Relaxed structures from a DFT study of interstitial N at the coincidence interface of Si-terminated CoSi2(111) with Si-terminated 3C-SiC(111)

They can include metastable forms and reference structures, such as a clean host or a free molecule. Learned potentials proposed many of the starting structures, and made any amorphous part.

A slab (C52Co36NSi124, net moment 1 μB), relaxed in r2SCAN with the first 53 atoms held:
213
Lattice="11.2757 0 0 -5.6379 9.765 0 0 0 33.52" pbc="T T F"
Si 0.004 0 13.895
Si 6.061 1.487 14.012
Si 0.769 2.977 14.017
Si 3.901 3.776 14.012
Si 6.963 4.503 14.012
Si -1.332 5.278 14.03
Si 1.738 5.97 14.03
Si -3.438 7.615 14.017
Si -0.395 8.283 14.03
Si 2.681 8.939 14.017
Si 2.999 0.852 14.07
Si 9.044 2.168 14.07
Si 4.882 6.745 14.07
C 9.593 0.386 14.632
C 1.181 1.268 14.632
C -0.994 3.494 14.591
C 2.13 4.197 14.561
C -3.062 5.826 14.561
C 3.115 7.154 14.591
C 6.151 8.112 14.632
C -2.11 8.883 14.591
C 0.944 9.508 14.561
C 4.352 2.074 14.696
C 7.309 2.729 14.696
C 5.264 4.963 14.696
C 0.004 6.51 14.671
Si 5.642 3.255 16.244
Si 0.004 0 16.348
Si -1.45 3.329 16.417
Si 2.08 3.745 16.365
Si -3.429 6.095 16.365
Si 3.485 6.842 16.417
Si -2.024 9.36 16.417
Si 1.361 9.69 16.365
Si 0.004 6.51 16.596
Co 0.56 2.131 16.913
Co 3.724 2.077 16.869
Co 7.621 2.183 16.869
Co 5.58 5.505 16.869
Co -4.067 8.218 16.913
Co 3.518 9.182 16.913
Co -1.726 5.23 17.536
Co 1.977 5.653 17.536
Co -0.24 8.648 17.536
Si 2.005 0.775 17.835
Si 9.608 1.346 17.835
Si 5.312 7.645 17.835
Si 5.624 1.184 17.851
Si 0.259 4.25 17.872
Si 3.857 4.306 17.851
Si 7.444 4.276 17.851
Si -2.081 7.419 17.872
Si 1.834 7.861 17.872
Si 0 -0.001 6.504
Si 3.037 0.752 6.504
Si 6.074 1.502 6.512
Si 9.109 2.252 6.503
Si 0.878 3.01 6.504
Si 3.914 3.759 6.513
Si 6.946 4.509 6.514
Si -1.298 5.26 6.5
Si 1.74 6.007 6.501
Si 4.777 6.758 6.506
Si -3.462 7.508 6.505
Si -0.429 8.264 6.5
Si 2.599 9.009 6.505
C 9.538 0.496 7.092
C 1.301 1.254 7.091
C 4.338 2.002 7.103
C 7.377 2.755 7.103
C -0.861 3.506 7.087
C 2.179 4.26 7.102
C 5.214 5.01 7.108
C -3.026 5.757 7.104
C 0.006 6.51 7.09
C 3.041 7.257 7.092
C 6.081 8.011 7.093
C -2.161 8.764 7.091
C 0.868 9.514 7.103
Si 9.538 0.494 8.994
Si 1.3 1.259 8.994
Si 4.335 2.005 9.007
Si 7.377 2.75 9.007
Si -0.864 3.506 8.991
Si 2.174 4.265 9.006
Si 5.214 5.011 9.01
Si -3.023 5.756 9.007
Si 0.005 6.51 8.994
Si 3.04 7.258 8.994
Si 6.084 8.012 8.995
Si -2.161 8.765 8.994
Si 0.865 9.51 9.006
C 4.766 0.251 9.623
C 7.804 0.992 9.617
C -0.443 1.754 9.595
C 2.599 2.514 9.616
C 5.641 3.255 9.615
C 8.682 3.998 9.622
C 0.434 4.76 9.608
C 3.479 5.516 9.624
C 6.522 6.261 9.618
C -1.725 7.013 9.61
C 1.305 7.757 9.61
C 4.345 8.502 9.597
C -3.891 9.274 9.596
Si 4.756 0.255 11.525
Si 7.802 0.972 11.515
Si -0.453 1.753 11.487
Si 2.584 2.526 11.515
Si 5.642 3.255 11.508
Si 8.683 3.988 11.525
Si 0.426 4.761 11.507
Si 3.487 5.523 11.525
Si 6.54 6.268 11.516
Si -1.722 7.02 11.508
Si 1.308 7.75 11.508
Si 4.352 8.493 11.488
Si -3.887 9.284 11.487
C 0.004 0 12.04
C 3.019 0.794 12.146
C 6.059 1.5 12.123
C 9.085 2.214 12.145
C 0.829 3.007 12.113
C 3.913 3.772 12.123
C 6.954 4.494 12.123
C -1.302 5.266 12.13
C 1.734 6.001 12.13
C 4.822 6.758 12.146
C -3.442 7.547 12.114
C -0.421 8.264 12.131
C 2.625 8.977 12.113
Si 0.173 2.131 19.309
Si 3.757 2.131 19.297
Si 7.551 2.18 19.307
Si 5.616 5.442 19.305
Si -3.86 8.552 19.312
Si 3.71 8.829 19.312
Si 1.876 5.348 19.682
Si -1.926 5.464 19.685
Si 0.058 8.698 19.686
Co 1.952 0.952 20.086
Co 5.679 1.129 20.134
Co 9.483 1.196 20.08
Co -0.037 4.286 20.148
Co 3.787 4.268 20.13
Co 7.453 4.349 20.134
Co 1.941 7.568 20.136
Co 5.503 7.601 20.085
Co -1.893 7.656 20.164
Si 7.6 0.056 20.924
Si 7.429 6.542 20.947
Si -5.629 9.761 20.932
Si 3.811 0.039 21.032
Si 1.902 3.149 20.95
Si 5.643 3.25 20.983
Si 9.335 3.274 20.993
Si 3.774 6.437 20.99
Si 0.004 6.5 20.999
Si 1.897 1.046 22.433
Si 9.434 1.1 22.434
Si 5.612 7.602 22.439
Si 5.658 1.092 22.485
Si 0.004 4.315 22.481
Si 3.764 4.311 22.481
Si 7.504 4.352 22.487
Si -1.871 7.614 22.5
Si 1.905 7.582 22.464
Co 1.878 3.211 23.236
Co -1.883 3.261 23.247
Co -3.766 6.547 23.229
Co 0.021 6.492 23.241
Co 3.758 6.479 23.245
Co -5.618 9.762 23.237
Co 1.917 9.759 23.191
Co 3.779 0.018 23.319
Co 5.639 3.249 23.271
Si 7.529 2.155 24.023
Si -1.879 5.44 24.04
Si 5.648 5.434 24.041
Si 0.062 8.652 24.016
Si 3.769 8.653 24.012
Si -0.011 2.164 24.053
Si 3.766 2.178 24.076
Si 1.887 5.39 24.057
Si -3.742 8.691 24.073
Si 1.838 3.246 25.539
Si 9.375 3.272 25.527
Si 0.034 6.492 25.532
Si 3.759 6.496 25.533
Si 1.91 9.746 25.499
Si 5.593 9.76 25.504
Si 5.622 3.25 25.577
Si -3.756 6.566 25.555
Si -1.765 9.685 25.567
Co 7.52 2.182 26.305
Co -1.9 5.423 26.323
Co 5.664 5.438 26.319
Co 0.049 8.66 26.321
Co 3.771 8.66 26.303
Co -0.067 2.213 26.359
Co 3.759 2.164 26.393
Co 1.895 5.376 26.362
Co -3.73 8.726 26.429
N 2.856 0.62 26.884
Si 5.773 1.034 26.971
Si 9.334 1.051 26.958
Si 7.517 4.344 26.982
Si -0.042 4.398 26.983
Si 3.814 4.362 26.953
Si -1.787 7.521 26.983
Si 1.909 7.562 27.004
Si 5.643 7.591 26.976
Si 1.275 0.936 27.405

A slab (C52Co36NSi124, net moment 1 μB), relaxed in r2SCAN with the first 53 atoms held:
213
Lattice="11.2757 0 0 -5.6379 9.765 0 0 0 33.52" pbc="T T F"
Si 0.004 0 13.895
Si 6.061 1.487 14.012
Si 0.769 2.977 14.017
Si 3.901 3.776 14.012
Si 6.963 4.503 14.012
Si -1.332 5.278 14.03
Si 1.738 5.97 14.03
Si -3.438 7.615 14.017
Si -0.395 8.283 14.03
Si 2.681 8.939 14.017
Si 2.999 0.852 14.07
Si 9.044 2.168 14.07
Si 4.882 6.745 14.07
C 9.593 0.386 14.632
C 1.181 1.268 14.632
C -0.994 3.494 14.591
C 2.13 4.197 14.561
C -3.062 5.826 14.561
C 3.115 7.154 14.591
C 6.151 8.112 14.632
C -2.11 8.883 14.591
C 0.944 9.508 14.561
C 4.352 2.074 14.696
C 7.309 2.729 14.696
C 5.264 4.963 14.696
C 0.004 6.51 14.671
Si 5.642 3.255 16.244
Si 0.004 0 16.348
Si -1.45 3.329 16.417
Si 2.08 3.745 16.365
Si -3.429 6.095 16.365
Si 3.485 6.842 16.417
Si -2.024 9.36 16.417
Si 1.361 9.69 16.365
Si 0.004 6.51 16.596
Co 0.56 2.131 16.913
Co 3.724 2.077 16.869
Co 7.621 2.183 16.869
Co 5.58 5.505 16.869
Co -4.067 8.218 16.913
Co 3.518 9.182 16.913
Co -1.726 5.23 17.536
Co 1.977 5.653 17.536
Co -0.24 8.648 17.536
Si 2.005 0.775 17.835
Si 9.608 1.346 17.835
Si 5.312 7.645 17.835
Si 5.624 1.184 17.851
Si 0.259 4.25 17.872
Si 3.857 4.306 17.851
Si 7.444 4.276 17.851
Si -2.081 7.419 17.872
Si 1.834 7.861 17.872
Si 0 -0.001 6.504
Si 3.037 0.752 6.504
Si 6.074 1.502 6.512
Si 9.109 2.252 6.503
Si 0.878 3.01 6.504
Si 3.914 3.759 6.513
Si 6.946 4.509 6.514
Si -1.297 5.26 6.5
Si 1.74 6.007 6.501
Si 4.777 6.759 6.506
Si -3.462 7.508 6.505
Si -0.429 8.264 6.5
Si 2.599 9.009 6.505
C 9.538 0.496 7.092
C 1.301 1.254 7.091
C 4.338 2.002 7.103
C 7.377 2.755 7.103
C -0.861 3.506 7.087
C 2.179 4.26 7.102
C 5.214 5.01 7.108
C -3.026 5.757 7.105
C 0.007 6.51 7.09
C 3.041 7.258 7.092
C 6.081 8.011 7.093
C -2.161 8.764 7.091
C 0.868 9.514 7.103
Si 9.538 0.494 8.994
Si 1.3 1.259 8.994
Si 4.335 2.005 9.007
Si 7.377 2.75 9.007
Si -0.864 3.507 8.991
Si 2.174 4.265 9.006
Si 5.214 5.011 9.01
Si -3.023 5.756 9.007
Si 0.005 6.51 8.994
Si 3.04 7.258 8.994
Si 6.084 8.012 8.995
Si -2.161 8.765 8.994
Si 0.865 9.511 9.006
C 4.766 0.251 9.623
C 7.804 0.992 9.617
C -0.443 1.755 9.595
C 2.599 2.514 9.616
C 5.641 3.255 9.615
C 8.682 3.998 9.622
C 0.434 4.76 9.608
C 3.479 5.516 9.624
C 6.523 6.261 9.618
C -1.725 7.013 9.61
C 1.305 7.757 9.61
C 4.345 8.502 9.597
C -3.891 9.274 9.596
Si 4.756 0.255 11.525
Si 7.801 0.972 11.515
Si -0.453 1.754 11.487
Si 2.584 2.526 11.515
Si 5.642 3.255 11.508
Si 8.683 3.988 11.525
Si 0.425 4.761 11.507
Si 3.487 5.523 11.525
Si 6.54 6.268 11.516
Si -1.722 7.02 11.508
Si 1.308 7.75 11.508
Si 4.352 8.493 11.488
Si -3.887 9.284 11.487
C 0.004 0 12.04
C 3.018 0.794 12.146
C 6.059 1.5 12.123
C 9.085 2.214 12.146
C 0.829 3.007 12.113
C 3.913 3.772 12.123
C 6.954 4.494 12.123
C -1.302 5.266 12.13
C 1.734 6.001 12.13
C 4.822 6.758 12.146
C -3.442 7.547 12.114
C -0.42 8.264 12.131
C 2.625 8.977 12.113
Si 0.162 2.138 19.316
Si 3.756 2.137 19.303
Si 7.556 2.182 19.309
Si 5.614 5.45 19.302
Si -3.865 8.56 19.309
Si 3.708 8.841 19.316
Si 1.865 5.366 19.681
Si -1.928 5.467 19.681
Si 0.067 8.715 19.681
Co 1.941 0.961 20.088
Co 5.684 1.141 20.135
Co 9.479 1.202 20.107
Co -0.049 4.292 20.15
Co 3.781 4.281 20.126
Co 7.454 4.352 20.131
Co 1.942 7.588 20.144
Co 5.5 7.609 20.083
Co -1.889 7.663 20.131
Si 1.896 3.16 20.937
Si 7.429 6.55 20.924
Si -5.634 9.764 20.946
Si 3.812 0.045 20.996
Si 7.595 0.067 20.962
Si 5.637 3.259 20.966
Si 9.333 3.28 21.017
Si 3.768 6.449 20.986
Si 0.003 6.514 20.98
Si 1.889 1.059 22.442
Si 5.605 7.606 22.435
Si 5.652 1.088 22.484
Si 9.43 1.103 22.483
Si -0.007 4.332 22.482
Si 3.758 4.326 22.468
Si 7.505 4.348 22.479
Si -1.878 7.612 22.457
Si 1.891 7.609 22.477
Co 1.87 3.235 23.213
Co 5.645 3.247 23.25
Co -3.769 6.538 23.194
Co 0.006 6.521 23.209
Co 3.741 6.504 23.243
Co 3.771 0 23.256
Co 7.529 0.006 23.259
Co -1.894 3.284 23.293
Co -5.607 9.749 23.27
Si -0.013 2.168 24.044
Si 3.751 2.163 24.033
Si 1.861 5.418 24.038
Si 5.624 5.429 23.971
Si 3.765 8.677 24.046
Si 7.524 2.174 24.07
Si -1.865 5.464 24.054
Si -3.725 8.677 24.075
Si 0.003 8.675 24.058
Si 7.481 6.47 25.441
Si 3.774 0.023 25.533
Si 5.602 3.228 25.549
Si 1.883 3.252 25.524
Si 0.021 6.521 25.47
Si 3.734 6.505 25.535
Si 7.488 0.001 25.59
Si -1.885 3.326 25.602
Si -5.564 9.718 25.591
Co 5.621 5.393 26.232
Co -0.008 2.143 26.32
Co 3.74 2.166 26.323
Co 1.85 5.439 26.346
Co 3.787 8.693 26.33
Co 7.525 2.227 26.372
Co -1.817 5.568 26.378
Co -3.624 8.575 26.443
Co -0.046 8.647 26.357
Si 0.05 4.271 26.942
Si 1.871 1.091 26.98
Si 5.656 1.107 26.995
Si 9.394 1.091 26.955
Si 3.739 4.353 26.973
Si 5.621 7.545 26.955
Si 1.929 7.615 26.989
Si 7.466 4.396 27.128
Si -2.855 7.104 27.891
N -2.831 5.428 28.138

A slab (C52Co36NSi124, net moment 9.7 μB), relaxed in r2SCAN with the first 53 atoms held:
213
Lattice="11.2757 0 0 -5.6379 9.765 0 0 0 33.52" pbc="T T F"
Si 0.004 0 13.895
Si 6.061 1.487 14.012
Si 0.769 2.977 14.017
Si 3.901 3.776 14.012
Si 6.963 4.503 14.012
Si -1.332 5.278 14.03
Si 1.738 5.97 14.03
Si -3.438 7.615 14.017
Si -0.395 8.283 14.03
Si 2.681 8.939 14.017
Si 2.999 0.852 14.07
Si 9.044 2.168 14.07
Si 4.882 6.745 14.07
C 9.593 0.386 14.632
C 1.181 1.268 14.632
C -0.994 3.494 14.591
C 2.13 4.197 14.561
C -3.062 5.826 14.561
C 3.115 7.154 14.591
C 6.151 8.112 14.632
C -2.11 8.883 14.591
C 0.944 9.508 14.561
C 4.352 2.074 14.696
C 7.309 2.729 14.696
C 5.264 4.963 14.696
C 0.004 6.51 14.671
Si 5.642 3.255 16.244
Si 0.004 0 16.348
Si -1.45 3.329 16.417
Si 2.08 3.745 16.365
Si -3.429 6.095 16.365
Si 3.485 6.842 16.417
Si -2.024 9.36 16.417
Si 1.361 9.69 16.365
Si 0.004 6.51 16.596
Co 0.56 2.131 16.913
Co 3.724 2.077 16.869
Co 7.621 2.183 16.869
Co 5.58 5.505 16.869
Co -4.067 8.218 16.913
Co 3.518 9.182 16.913
Co -1.726 5.23 17.536
Co 1.977 5.653 17.536
Co -0.24 8.648 17.536
Si 2.005 0.775 17.835
Si 9.608 1.346 17.835
Si 5.312 7.645 17.835
Si 5.624 1.184 17.851
Si 0.259 4.25 17.872
Si 3.857 4.306 17.851
Si 7.444 4.276 17.851
Si -2.081 7.419 17.872
Si 1.834 7.861 17.872
N 0.442 4.758 5.493
Si -0.006 0.019 6.456
Si 3.033 0.788 6.469
Si 6.073 1.504 6.515
Si 9.103 2.24 6.547
Si 0.81 3.263 6.532
Si 6.975 4.496 6.476
Si -1.044 5.186 6.528
Si 1.55 5.829 6.529
Si 4.766 6.743 6.455
Si -3.443 7.51 6.455
Si -0.438 8.276 6.543
Si 2.576 8.991 6.469
Si 3.921 3.761 6.555
C 1.273 1.358 6.956
C -2.926 5.734 6.962
C 2.967 7.183 6.954
C 6.079 8.013 7.044
C 9.529 0.469 7.08
C 4.343 2.004 7.111
C 7.372 2.75 7.111
C 5.242 5.015 7.092
C -2.183 8.791 7.077
C 0.866 9.521 7.107
C -0.915 3.457 7.226
C 2.241 4.244 7.238
C -0.015 6.58 7.226
Si 1.288 1.294 8.94
Si -2.989 5.75 8.949
Si 3.016 7.231 8.938
Si 6.083 8.012 8.95
Si 9.536 0.483 8.983
Si 4.334 2.004 9.013
Si 7.374 2.751 9.013
Si 5.225 5.015 8.996
Si -2.172 8.775 8.981
Si 0.866 9.512 9.01
Si -0.882 3.492 9.067
Si 2.193 4.26 9.08
Si -0.002 6.533 9.068
C 4.764 0.25 9.622
C 7.806 0.991 9.617
C -0.445 1.738 9.607
C 2.598 2.502 9.633
C 5.64 3.258 9.615
C 8.669 4.006 9.638
C 0.433 4.762 9.649
C 3.494 5.523 9.633
C 6.546 6.263 9.572
C -1.74 7.024 9.62
C 1.316 7.764 9.625
C 4.333 8.48 9.553
C -3.907 9.295 9.552
Si 4.755 0.253 11.525
Si 7.803 0.973 11.515
Si -0.452 1.742 11.493
Si 2.581 2.515 11.524
Si 5.639 3.257 11.508
Si 8.674 3.996 11.533
Si 0.425 4.761 11.531
Si 3.495 5.529 11.53
Si 6.55 6.27 11.494
Si -1.733 7.024 11.512
Si 1.318 7.754 11.516
Si 4.348 8.482 11.466
Si -3.895 9.292 11.466
C 5.636 9.755 12.033
C 3.016 0.787 12.145
C 6.058 1.5 12.121
C 9.084 2.216 12.144
C 0.828 3.001 12.12
C 3.91 3.771 12.122
C 6.948 4.499 12.123
C -1.307 5.27 12.137
C 1.739 6.003 12.137
C 4.831 6.758 12.136
C -3.449 7.555 12.105
C -0.419 8.262 12.129
C 2.631 8.979 12.113
Si 0.163 2.143 19.316
Si 3.759 2.139 19.304
Si 7.553 2.184 19.304
Si 5.617 5.447 19.305
Si -3.857 8.559 19.317
Si 3.708 8.833 19.316
Si 1.872 5.367 19.683
Si -1.924 5.47 19.683
Si 0.063 8.708 19.683
Co 1.945 0.964 20.085
Co 5.684 1.141 20.128
Co 9.478 1.202 20.085
Co -0.04 4.299 20.15
Co 3.785 4.282 20.126
Co 7.457 4.353 20.127
Co 5.505 7.607 20.085
Co 1.941 7.583 20.151
Co -1.89 7.659 20.151
Si 0.004 0.003 20.915
Si 7.595 0.065 20.938
Si 1.9 3.163 20.937
Si 7.431 6.546 20.938
Si 3.815 0.047 20.997
Si 5.642 3.26 20.971
Si 9.338 3.281 20.996
Si 3.773 6.448 20.995
Si 0.004 6.513 21.005
Si 1.896 1.061 22.445
Si 9.424 1.108 22.445
Si 5.619 7.604 22.445
Si 5.658 1.099 22.478
Si 0.001 4.333 22.486
Si 3.77 4.328 22.477
Si 7.511 4.348 22.478
Si -1.876 7.609 22.486
Si 1.899 7.597 22.486
Co 0.009 0.003 23.217
Co 7.545 0.007 23.214
Co 1.881 3.239 23.212
Co -3.763 6.529 23.213
Co 3.784 0.008 23.257
Co -1.884 3.269 23.257
Co 5.646 3.259 23.254
Co 0.007 6.513 23.252
Co 3.763 6.496 23.255
Si 0 2.173 24.031
Si 3.761 2.173 24.04
Si 7.529 2.17 24.041
Si 5.647 5.435 24.04
Si -3.746 8.691 24.032
Si 3.771 8.675 24.031
Si -1.879 5.443 24.054
Si 1.877 5.415 24.053
Si 0.024 8.682 24.055
Si 0.008 0.003 25.533
Si 7.53 0.004 25.531
Si 1.885 3.255 25.53
Si -3.752 6.517 25.531
Si 0.008 6.513 25.548
Si 3.772 0 25.554
Si -1.872 3.264 25.554
Si 5.646 3.258 25.563
Si 3.761 6.511 25.553
Co 0.01 2.171 26.316
Co 3.764 2.177 26.323
Co 7.523 2.17 26.325
Co -1.879 5.437 26.343
Co 1.885 5.417 26.342
Co 5.65 5.429 26.323
Co -3.753 8.683 26.317
Co 0.02 8.686 26.344
Co 3.768 8.686 26.317
Si 1.889 1.086 26.975
Si 5.644 1.088 26.991
Si 9.407 1.09 26.976
Si -0.001 4.341 26.997
Si 3.769 4.345 26.99
Si 7.526 4.341 26.991
Si -1.867 7.608 26.997
Si 1.895 7.591 26.997
Si 5.644 7.599 26.975

A slab (C52Co36NSi124, net moment 12.7 μB), relaxed in r2SCAN with the first 53 atoms held:
213
Lattice="11.2757 0 0 -5.6379 9.765 0 0 0 33.52" pbc="T T F"
Si 0.004 0 13.895
Si 6.061 1.487 14.012
Si 0.769 2.977 14.017
Si 3.901 3.776 14.012
Si 6.963 4.503 14.012
Si -1.332 5.278 14.03
Si 1.738 5.97 14.03
Si -3.438 7.615 14.017
Si -0.395 8.283 14.03
Si 2.681 8.939 14.017
Si 2.999 0.852 14.07
Si 9.044 2.168 14.07
Si 4.882 6.745 14.07
C 9.593 0.386 14.632
C 1.181 1.268 14.632
C -0.994 3.494 14.591
C 2.13 4.197 14.561
C -3.062 5.826 14.561
C 3.115 7.154 14.591
C 6.151 8.112 14.632
C -2.11 8.883 14.591
C 0.944 9.508 14.561
C 4.352 2.074 14.696
C 7.309 2.729 14.696
C 5.264 4.963 14.696
C 0.004 6.51 14.671
Si 5.642 3.255 16.244
Si 0.004 0 16.348
Si -1.45 3.329 16.417
Si 2.08 3.745 16.365
Si -3.429 6.095 16.365
Si 3.485 6.842 16.417
Si -2.024 9.36 16.417
Si 1.361 9.69 16.365
Si 0.004 6.51 16.596
Co 0.56 2.131 16.913
Co 3.724 2.077 16.869
Co 7.621 2.183 16.869
Co 5.58 5.505 16.869
Co -4.067 8.218 16.913
Co 3.518 9.182 16.913
Co -1.726 5.23 17.536
Co 1.977 5.653 17.536
Co -0.24 8.648 17.536
Si 2.005 0.775 17.835
Si 9.608 1.346 17.835
Si 5.312 7.645 17.835
Si 5.624 1.184 17.851
Si 0.259 4.25 17.872
Si 3.857 4.306 17.851
Si 7.444 4.276 17.851
Si -2.081 7.419 17.872
Si 1.834 7.861 17.872
Si 0.004 0 6.501
Si 3.04 0.754 6.501
Si 6.074 1.503 6.509
Si 9.109 2.253 6.501
Si 0.873 3.01 6.5
Si 3.908 3.757 6.509
Si 6.943 4.505 6.509
Si -1.298 5.259 6.496
Si 1.738 6.008 6.496
Si 4.776 6.759 6.501
Si -3.462 7.508 6.5
Si -0.429 8.263 6.496
Si 2.601 9.013 6.5
C 9.542 0.498 7.092
C 1.304 1.256 7.092
C 4.339 2.004 7.105
C 7.377 2.752 7.105
C -0.865 3.507 7.09
C 2.173 4.26 7.101
C 5.21 5.009 7.105
C -3.029 5.756 7.101
C 0.004 6.51 7.09
C 3.039 7.26 7.09
C 6.079 8.011 7.093
C -2.162 8.764 7.09
C 0.868 9.514 7.101
Si 9.54 0.494 8.995
Si 1.302 1.26 8.995
Si 4.336 2.006 9.009
Si 7.377 2.749 9.009
Si -0.866 3.507 8.993
Si 2.172 4.265 9.006
Si 5.213 5.011 9.009
Si -3.025 5.756 9.006
Si 0.004 6.51 8.994
Si 3.039 7.259 8.993
Si 6.083 8.012 8.995
Si -2.162 8.765 8.993
Si 0.864 9.51 9.006
C 4.766 0.251 9.622
C 7.804 0.991 9.616
C -0.442 1.755 9.595
C 2.599 2.515 9.616
C 5.642 3.255 9.615
C 8.681 3.999 9.622
C 0.433 4.761 9.608
C 3.478 5.516 9.622
C 6.522 6.26 9.616
C -1.726 7.013 9.608
C 1.304 7.757 9.608
C 4.344 8.502 9.595
C -3.891 9.274 9.595
Si 4.756 0.255 11.525
Si 7.802 0.972 11.515
Si -0.453 1.754 11.487
Si 2.584 2.526 11.515
Si 5.642 3.255 11.508
Si 8.683 3.988 11.525
Si 0.425 4.761 11.507
Si 3.486 5.523 11.525
Si 6.54 6.268 11.515
Si -1.722 7.02 11.507
Si 1.308 7.75 11.507
Si 4.352 8.493 11.487
Si -3.887 9.284 11.487
C 0.004 0 12.039
C 3.019 0.794 12.144
C 6.059 1.5 12.122
C 9.085 2.214 12.144
C 0.829 3.008 12.112
C 3.913 3.772 12.122
C 6.954 4.494 12.122
C -1.302 5.266 12.13
C 1.734 6.001 12.13
C 4.822 6.758 12.144
C -3.442 7.547 12.112
C -0.421 8.263 12.13
C 2.625 8.976 12.112
Si 0.172 2.132 19.309
Si 3.756 2.132 19.297
Si 7.55 2.181 19.307
Si 5.615 5.444 19.305
Si -3.861 8.553 19.312
Si 3.709 8.83 19.313
Si 1.873 5.35 19.682
Si -1.928 5.466 19.685
Si 0.056 8.701 19.687
Co 1.951 0.953 20.085
Co 5.678 1.131 20.134
Co 9.482 1.197 20.08
Co -0.04 4.287 20.148
Co 3.784 4.271 20.13
Co 7.452 4.351 20.134
Co 1.939 7.57 20.136
Co 5.502 7.603 20.085
Co -1.894 7.658 20.164
Si 7.598 0.058 20.924
Si 7.427 6.544 20.948
Si -5.631 9.763 20.932
Si 3.81 0.041 21.032
Si 1.9 3.151 20.95
Si 5.641 3.253 20.984
Si 9.333 3.276 20.994
Si 3.772 6.439 20.99
Si 0.002 6.502 20.999
Si 1.895 1.049 22.433
Si 9.432 1.102 22.434
Si 5.609 7.605 22.439
Si 5.656 1.095 22.486
Si 0.001 4.318 22.481
Si 3.762 4.314 22.481
Si 7.502 4.355 22.488
Si -1.874 7.617 22.5
Si 1.903 7.585 22.464
Co 0.018 0 23.238
Co 1.876 3.213 23.236
Co 9.39 3.263 23.248
Co -3.768 6.55 23.23
Co 0.018 6.495 23.241
Co 3.756 6.482 23.245
Co 1.915 9.762 23.191
Co 3.777 0.021 23.32
Co 5.636 3.252 23.273
Si 7.526 2.158 24.024
Si -1.882 5.444 24.04
Si 5.646 5.438 24.042
Si 0.06 8.655 24.016
Si 3.767 8.656 24.013
Si -0.014 2.167 24.054
Si 3.763 2.182 24.077
Si 1.884 5.393 24.057
Si -3.744 8.694 24.074
Si 1.835 3.25 25.538
Si 9.373 3.275 25.528
Si 0.031 6.496 25.532
Si 3.756 6.499 25.534
Si 1.907 9.75 25.499
Si 5.59 9.763 25.505
Si 5.619 3.253 25.578
Si -3.759 6.57 25.556
Si -1.769 9.689 25.568
Co 7.517 2.186 26.306
Co -1.904 5.427 26.323
Co 5.661 5.442 26.32
Co 0.046 8.663 26.321
Co 3.768 8.663 26.303
Co -0.069 2.217 26.36
Co 3.756 2.168 26.395
Co 1.891 5.379 26.363
Co -3.733 8.73 26.431
N 2.853 0.625 26.887
Si 5.77 1.037 26.972
Si 9.331 1.055 26.958
Si 7.514 4.348 26.982
Si -0.045 4.402 26.984
Si 3.811 4.366 26.953
Si -1.79 7.525 26.983
Si 1.905 7.565 27.005
Si 5.64 7.595 26.977
Si 1.271 0.939 27.407
